Relaxed surfaces of MgZr2N3 (I4/mmm)

Miller indices refer to the conventional cell with roughly a = 3.2 Å, c = 13.5 Å. A slab's termination, or an adsorbate's site, needn't be the most stable one. Unless it was free, the lattice is the bulk crystal's, which may come from another functional.

A (001) slab (2 Mg, 6 N and 4 Zr atoms), relaxed in r2SCAN:
12
Lattice="3.2047 0 0 0 3.2047 0 0 0 26.2588" pbc="T T F"
N 0 0 7.507
Zr 1.602 1.602 7.685
N 1.602 1.602 9.716
Mg 0 0 9.771
N 0 0 11.967
Zr 1.602 1.602 11.956
Zr 0 0 14.303
N 1.602 1.602 14.291
N 0 0 16.543
Mg 1.602 1.602 16.487
Zr 0 0 18.574
N 1.602 1.602 18.752

A (110) slab (5 Mg, 15 N and 10 Zr atoms), relaxed in r2SCAN:
30
Lattice="4.5322 0 0 -2.2661 6.7673 0 0 0 24.0644" pbc="T T F"
N 2.266 0 7.467
N 0 2.294 7.52
N 2.266 4.473 7.52
Mg 0 0 7.579
Zr 2.266 2.17 7.59
Zr 0 4.597 7.59
N 2.266 2.226 9.726
N 0 4.541 9.726
N 0 0 9.779
Mg 2.266 0 9.79
Zr 0 2.146 9.79
Zr 2.266 4.621 9.79
Mg 0 0 12.032
N 2.266 0 12.032
Zr 2.266 2.155 12.032
N 0 2.251 12.032
N 2.266 4.516 12.032
Zr 0 4.612 12.032
N 0 0 14.285
Mg 2.266 0 14.275
Zr 0 2.146 14.275
N 2.266 2.226 14.338
N 0 4.541 14.338
Zr 2.266 4.621 14.275
Mg 0 0 16.485
Zr 2.266 2.17 16.474
N 0 2.294 16.544
N 2.266 4.473 16.544
Zr 0 4.597 16.474
N 2.266 0 16.598
